Relaxed structures: IrSr on amorphous ZrO2

The learned potential PET-MAD made the oxide and the electrode by melting and quenching. DFT then relaxed the atoms toward forces of 0.1 eV/Å.

A periodic stack of oxide and electrode (Ir17O84Sr17Zr42), relaxed in r2SCAN:
160
Lattice="10.5 0 0 0 10.5 0 0 0 24.1204" pbc="T T T"
Zr 4.231 0.081 0.137
O 0.297 5.344 0.374
Zr 8.105 1.88 0.51
Zr 3.765 3.375 0.692
O 5.912 6.529 0.658
O 7.517 10.375 0.69
O 5.034 8.887 0.94
Zr 9.782 6.884 1.038
O 2.37 10.238 1.014
O 1.892 2.655 1.126
O 7.241 3.702 1.256
O 4.793 1.636 1.532
O 9.838 2.825 1.466
O 8.033 8.089 1.536
O 10.412 0.054 1.636
O 2.352 7.393 1.569
Zr 4.289 7.208 1.913
O 3.6 4.862 2.004
Zr 8.573 9.818 2.427
O 8.954 5.577 2.523
O 7.93 1.514 2.571
Zr 1.649 9.001 2.608
Zr 0.871 1.973 2.822
O 10.292 7.972 2.778
Zr 8.45 3.631 3.154
O 3.689 8.828 3.231
O 6.626 9.906 3.417
Zr 5.967 1.319 3.475
O 4.88 6.252 3.612
O 1.313 0.311 3.86
O 2.26 3.067 3.908
Zr 3.016 4.933 4.05
O 10.008 2.685 4.141
O 6.664 3.219 4.081
Zr 9.502 6.552 4.306
O 4.216 0.935 4.524
O 1.1 5.797 4.471
O 9.093 9.886 4.51
O 1.721 8.594 4.738
O 7.513 7.363 4.972
O 8.946 4.788 5.065
Zr 3.519 9.592 5.129
O 4.314 3.889 5.309
Zr 5.595 6.658 5.407
Zr 7.282 9.574 5.415
O 6.739 1.039 5.529
Zr 0.362 10.094 5.74
O 3.446 6.33 5.779
Zr 3.187 2.228 5.95
O 10.07 7.75 5.878
O 5.255 8.678 5.869
Zr 1.526 7.053 6.232
O 2.27 0.37 6.305
Zr 6.232 3.2 6.256
Zr 10.001 3.337 6.346
O 10.093 1.251 6.712
O 1.604 3.263 6.747
O 6.155 5.373 6.821
O 8.079 3.164 7.147
O 7.561 9.277 7.394
Sr 8.586 7.009 7.63
Ir 2.004 9.133 7.756
Sr 3.669 4.984 7.92
Sr 8.109 0.973 8.216
Ir 4.772 2.237 8.206
Sr 5.091 9.444 8.311
Ir 0.27 4.659 8.773
Ir 1.239 7.035 8.783
Sr 1.585 1.825 8.919
Sr 7.668 4.115 9.402
Sr 10.45 9.272 10.347
Ir 4.455 3.076 10.642
Ir 9.979 6.179 10.653
Ir 8.866 1.875 11.188
Ir 0.195 3.666 11.196
Sr 2.631 6.047 11.223
Ir 6.577 2.33 11.731
Sr 3.789 0.354 11.917
Sr 6.402 6.476 11.945
Ir 0.688 1.229 12.158
Ir 2.469 3.152 12.216
Ir 10.253 7.119 12.923
Sr 8.07 10.124 13.033
Ir 0.702 9.442 13.135
Ir 4.992 3.688 13.162
Sr 8.631 4.128 13.473
Ir 1.072 5.093 13.613
Ir 8.071 7.292 14.009
Sr 2.869 7.729 14.571
Ir 3.201 4.446 14.699
Sr 1.44 1.882 15.044
Sr 5.229 1.928 15.682
Sr 10.056 8.329 15.994
Sr 5.891 5.797 16.108
Zr 1.06 5.172 16.511
O 1.757 7.197 16.615
O 0.437 3.15 16.911
O 5.667 3.619 17.302
O 9.867 6.209 17.402
O 8.074 8.446 17.457
O 3.456 9.144 17.49
O 5.804 0.25 17.629
O 8.056 1.913 17.684
O 10.004 0.079 17.84
O 3.487 1.96 17.767
Zr 7.669 10.286 18.034
Zr 2.946 7.312 18.211
Zr 9.951 2.201 18.314
Zr 3.762 3.914 18.334
O 2.131 5.158 18.329
O 4.589 6.11 18.411
Zr 4.011 0.187 18.636
Zr 7.032 3.443 18.755
O 7.192 5.423 18.767
Zr 8.603 6.926 18.773
O 9.18 3.777 19.234
O 1.669 8.214 19.521
Zr 0.37 9.884 19.594
O 6.703 7.698 19.711
O 2.168 0.411 19.771
O 5.283 3.921 19.908
O 9.459 8.495 19.881
O 7.323 10.409 19.988
O 4.178 8.969 20.145
O 9.924 1.182 20.259
Zr 5.675 6.123 20.389
O 4.721 1.204 20.546
O 2.785 3.347 20.474
O 7.487 2.552 20.641
O 9.112 6.194 20.762
O 3.571 6.407 20.938
Zr 5.992 9.162 21.043
Zr 8.872 4.268 21.256
Zr 2.729 1.513 21.42
Zr 2.539 8.298 21.372
Zr 8.391 0.779 21.615
Zr 2.117 5.018 21.55
O 6.855 4.852 21.727
O 0.526 9.481 21.668
Zr 5.636 2.768 21.773
O 0.322 4.103 21.751
O 1.161 6.868 21.887
Zr 9.658 7.811 21.963
O 5.857 7.422 22.106
O 8.069 9.209 22.216
O 2.828 9.894 22.65
O 1.33 1.657 22.809
O 6.968 1.715 22.872
O 5.611 9.92 22.868
O 4.07 1.847 23.014
O 8.781 3.673 23.244
O 9.503 0.98 23.294
O 2.516 4.265 23.287
O 5.242 4.021 23.446
O 8.404 6.704 23.483
Zr 0.779 10.35 23.735
Zr 0.444 3.513 23.876
Zr 6.958 5.064 23.904
O 10.447 8.422 23.905
Zr 6.804 8.451 24.004

A periodic stack of oxide and electrode (Ir17O84Sr17Zr42), relaxed in r2SCAN:
160
Lattice="10.5 0 0 0 10.5 0 0 0 23.9466" pbc="T T T"
O 9.465 4.017 0.042
O 4.379 2.998 0.102
Zr 8.369 2.171 0.241
Zr 2.296 5.389 0.154
O 1.221 0.399 0.414
Zr 4.506 8.2 0.409
O 4.864 10.181 0.398
Zr 2.454 2.106 0.656
O 6.889 8.397 0.69
O 8.952 0.258 0.906
O 8.658 6.665 0.938
O 6.423 1.57 0.959
O 7.136 4.32 1.031
O 5.147 6.237 1.028
O 2.592 7.193 1.201
Zr 5.498 3.423 1.713
O 2.359 3.992 1.668
Zr 9.136 4.922 1.833
O 3.839 1.477 2.116
O 9.991 8.636 2.103
Zr 10.474 0.265 2.241
O 9.087 2.653 2.206
Zr 5.461 0.163 2.364
O 0.473 5.606 2.539
Zr 7.896 8.134 2.524
O 4.864 8.611 2.481
O 1.289 1.851 2.675
Zr 1.311 7.662 2.795
O 1.732 9.705 2.965
O 6.943 6.456 3.108
Zr 4.834 6.561 3.23
O 4.819 4.439 3.325
O 7.167 9.935 3.264
O 6.374 2.226 3.382
Zr 1.443 3.898 3.75
O 8.603 4.644 3.829
O 3.004 7.116 3.943
Zr 2.64 0.783 3.961
O 9.562 0.544 4.056
Zr 8.368 2.646 4.132
O 4.602 0.567 4.382
O 3.007 2.803 4.517
O 8.349 7.986 4.71
O 0.756 7.703 4.79
Zr 5.031 2.72 4.947
O 10.421 2.936 4.984
Zr 7.281 5.745 5.087
O 5.4 6.461 5.184
Zr 7.771 9.948 5.23
O 1.709 5.098 5.272
O 6.792 3.786 5.504
O 1.737 0.532 5.749
O 8.092 1.416 5.821
Zr 2.534 6.986 5.976
Zr 10.355 1.077 6.106
Zr 9.847 7.682 6.148
O 6.264 9.617 6.35
O 8.771 5.996 6.47
O 9.489 9.649 6.583
O 4.878 1.931 6.785
Sr 0.189 4.446 7.075
O 3.407 8.457 7.077
Zr 4.598 10.298 7.207
O 0.896 7.019 7.303
O 10.085 2.042 7.8
Sr 7.29 2.128 7.97
Sr 1.288 8.763 9.036
Sr 3.889 2.865 9.124
Sr 4.675 7.544 9.423
Ir 5.328 0.13 9.561
Sr 0.178 1.761 10.338
Ir 3.143 10.337 10.608
Sr 7.325 4.96 11.04
Sr 7.894 9.338 11.034
Ir 6.067 1.877 11.235
Sr 1.3 5.364 11.185
Ir 2.788 8.2 11.876
Ir 3.738 2.157 12.173
Ir 0.182 8.819 12.161
Ir 8.149 2.126 12.448
Ir 4.448 6.452 12.409
Ir 1.934 0.29 12.787
Ir 9.114 6.922 12.94
Ir 9.951 0.582 13.02
Ir 9.511 4.077 13.141
Ir 6.705 7.108 13.108
Ir 1.267 2.683 13.151
Ir 3.277 4.46 13.205
Sr 4.91 9.926 13.248
Ir 1.23 6.957 13.504
Sr 6.104 3.62 14.057
Ir 1.073 4.798 14.644
Sr 8.087 9.375 14.821
Sr 1.353 9.143 15.343
Sr 3.97 6.596 15.476
Sr 9.92 2.146 15.634
Sr 3.2 2.592 15.674
Sr 8.571 5.892 15.707
O 5.568 3.058 16.527
O 8.367 0.243 16.877
Zr 1.329 5.149 17.112
Zr 6.752 1.5 17.301
O 8.263 2.954 17.256
O 3.405 4.689 17.278
O 5.769 6.334 17.322
O 1.852 7.22 17.317
O 8.287 8.013 17.543
O 0.768 3.044 17.791
O 9.785 5.413 17.899
O 0.812 9.989 17.887
Zr 5.215 4.522 18.077
Zr 5.752 8.31 18.061
Zr 9.295 9.682 18.379
O 5.735 10.453 18.354
Zr 2.417 8.633 18.611
Zr 9.368 3.525 18.778
O 9.735 1.363 19.086
O 6.02 2.481 19.057
Zr 1.369 1.472 19.23
O 7.428 4.777 19.215
Zr 8.53 6.566 19.185
O 2.965 0.083 19.307
O 3.173 2.558 19.419
O 4.294 7.938 19.466
O 9.881 8.013 19.748
Zr 4.669 1.059 19.821
O 6.87 7.667 19.776
O 8.064 10.108 19.945
O 4.737 4.824 20.076
O 0.958 3.154 20.539
O 2.132 5.776 20.578
O 1.946 8.314 20.649
O 8.681 3.048 20.71
O 9.732 5.489 20.702
Zr 6.589 3.688 20.919
O 0.659 0.384 20.966
Zr 2.995 3.927 21.018
Zr 9.136 1.011 21.117
Zr 0.422 7.093 21.322
Zr 3.661 7.153 21.259
O 4.782 2.589 21.4
Zr 6.946 8.892 21.396
O 5.471 10.45 21.389
Zr 10.369 3.965 22.131
O 6.856 5.062 22.219
O 8.171 7.532 22.382
O 7.099 2.18 22.463
O 5.501 7.622 22.498
Zr 1.746 10.039 22.538
O 8.215 10.14 22.451
O 3.609 5.528 22.623
O 3.125 1.031 22.811
O 9.855 1.947 22.773
O 3.144 8.54 22.814
O 0.242 8.6 22.815
O 1.849 3.529 22.975
O 0.654 5.824 22.994
Zr 5.249 1.319 23.065
Zr 6.885 6.303 23.724
Zr 8.964 8.802 23.883

A periodic stack of oxide and electrode (Ir17O84Sr17Zr42), relaxed in r2SCAN:
160
Lattice="10.5 0 0 0 10.5 0 0 0 25.1313" pbc="T T T"
Zr 8.946 9.114 0.145
O 2.535 0.839 0.327
O 5.019 9.717 0.257
O 1.19 3.276 0.426
Zr 9.778 4.061 0.383
Zr 6.881 5.873 0.398
O 8.379 2.45 0.453
O 10.405 8.03 0.817
O 2.528 8.671 0.752
O 0.032 0.341 0.926
Zr 6.256 2.64 0.928
O 7.818 7.653 1.106
O 5.201 6.748 1.166
O 0.283 5.476 1.487
Zr 1.767 6.875 1.46
O 7.771 10.337 1.523
O 2.885 4.917 1.618
O 8.319 5.083 1.697
O 5.945 4.428 1.817
O 5.131 1.329 2.011
Zr 1.986 10.266 1.952
Zr 5.852 9.837 2.217
Zr 9.191 1.275 2.251
O 10.077 3.067 2.383
Zr 9.296 6.847 2.439
Zr 1.574 3.67 2.692
O 3.297 7.18 2.772
O 7.428 2.365 2.93
Zr 4.475 5.482 2.903
O 2.069 1.668 3.132
O 3.733 9.943 3.109
O 0.675 7.353 3.172
O 5.931 8.238 3.528
O 0.698 10.006 3.499
O 3.751 3.599 3.701
Zr 7.725 4.358 3.701
Zr 4.133 1.56 3.938
O 8.783 8.478 4
O 6.089 0.207 4.134
O 8.934 5.828 4.104
O 1.178 4.728 4.218
O 9.296 1.058 4.251
O 6.019 5.059 4.326
Zr 3.938 8.165 4.497
Zr 0.2 8.336 4.844
O 3.965 6.156 4.945
Zr 0.948 0.917 5.045
Zr 7.46 1.525 4.974
Zr 7.126 8.78 5.244
O 2.229 8.566 5.284
O 2.97 0.941 5.546
O 5.372 2.373 5.489
O 7.966 3.367 5.49
Zr 4.578 4.382 5.831
O 0.569 2.615 5.984
O 5.179 8.646 6.123
Zr 0.906 4.651 6.254
O 0.265 6.858 6.288
O 0.222 9.988 6.295
O 7.461 0.058 6.418
O 7.809 7.565 6.649
O 2.795 4.195 6.763
Sr 4.858 0.436 7.075
O 5.47 4.943 7.474
Sr 1.95 8.444 7.649
Zr 9.364 6.679 7.862
Sr 7.424 3.552 7.969
Sr 5.851 7.23 8.104
Sr 1.812 2.204 8.152
Sr 9.28 10.363 8.368
Ir 10.47 4.596 8.778
Sr 3.994 4.721 9.577
Ir 4.369 1.562 9.845
Ir 1.153 6.608 9.821
Ir 2.761 10.292 9.958
Ir 9.673 2.542 10.104
Ir 9.166 7.751 10.133
Ir 3.287 7.867 10.342
Sr 6.128 9.914 10.708
Ir 7.298 6.317 10.759
Ir 0.68 0.834 10.893
Ir 7.726 3.899 10.89
Ir 0.732 8.813 11.042
Ir 5.894 2.453 11.474
Ir 5.262 7.269 11.589
Sr 10.265 5.08 11.867
Sr 2.794 2.239 12.519
Sr 8.67 1.553 12.819
Sr 8.383 8.293 13.109
Ir 5.594 0.8 13.305
Sr 2.52 7.409 13.295
Ir 0.955 10.139 13.251
Sr 5.987 4.822 13.381
Ir 5.381 8.765 13.512
Ir 3.32 10.219 13.899
Sr 9.505 0.22 16.236
Sr 5.748 0.832 16.194
Sr 2.574 9.962 16.764
O 7.557 10.104 17.491
O 0.802 0.842 17.613
O 1.042 4.307 18.207
O 2.194 8.084 18.307
O 4.667 10.065 18.276
O 3.764 2.429 18.741
O 4.105 5.641 18.772
O 9.962 6.703 18.819
O 7.669 4.49 18.943
O 5.946 7.577 18.892
Zr 6.588 9.553 19.042
Zr 9.765 4.723 19.061
Zr 2.704 4.08 19.192
O 9.356 2.498 19.282
Zr 3.823 7.719 19.404
Zr 0.504 1.198 19.454
Zr 6.072 5.591 19.558
Zr 0.552 8.118 19.614
O 6.322 1.118 19.717
Zr 4.228 0.914 19.912
O 10.055 9.91 19.854
O 2.335 0.068 20.035
Zr 7.555 2.615 20.284
O 1.51 2.689 20.436
O 5.678 3.915 20.622
O 4.697 9.183 20.667
O 2.302 5.025 20.911
O 2.229 7.819 20.897
O 9.782 4.748 21.032
O 7.394 9.108 20.964
O 4.719 6.55 21.124
O 7.206 6.212 21.444
O 10.048 7.872 21.384
O 8.457 1.138 21.544
Zr 9.208 9.698 21.928
Zr 5.977 7.971 21.979
Zr 2.72 9.782 21.976
O 4.163 0.825 22.055
Zr 1.016 3.822 22.149
O 7.547 3.398 22.159
O 0.791 10.329 22.446
Zr 2.775 6.259 22.457
Zr 9.289 6.319 22.482
Zr 6.013 4.781 22.579
O 0.681 5.914 22.84
O 3.844 8.243 22.961
O 4.115 4.718 23.055
O 2.226 2.515 23.305
O 8.518 8.255 23.39
Zr 8.121 1.955 23.473
O 10.075 2.905 23.559
O 9.2 0.203 23.848
O 5.96 6.779 23.752
Zr 4.205 0.962 24.193
Zr 0.949 1.119 24.167
O 6.335 1.371 24.219
O 8.796 5.511 24.297
O 6.549 4.137 24.445
O 2.753 6.334 24.636
Zr 2.886 4.122 24.67
Zr 4.241 7.896 24.935
O 4.351 2.793 25.091
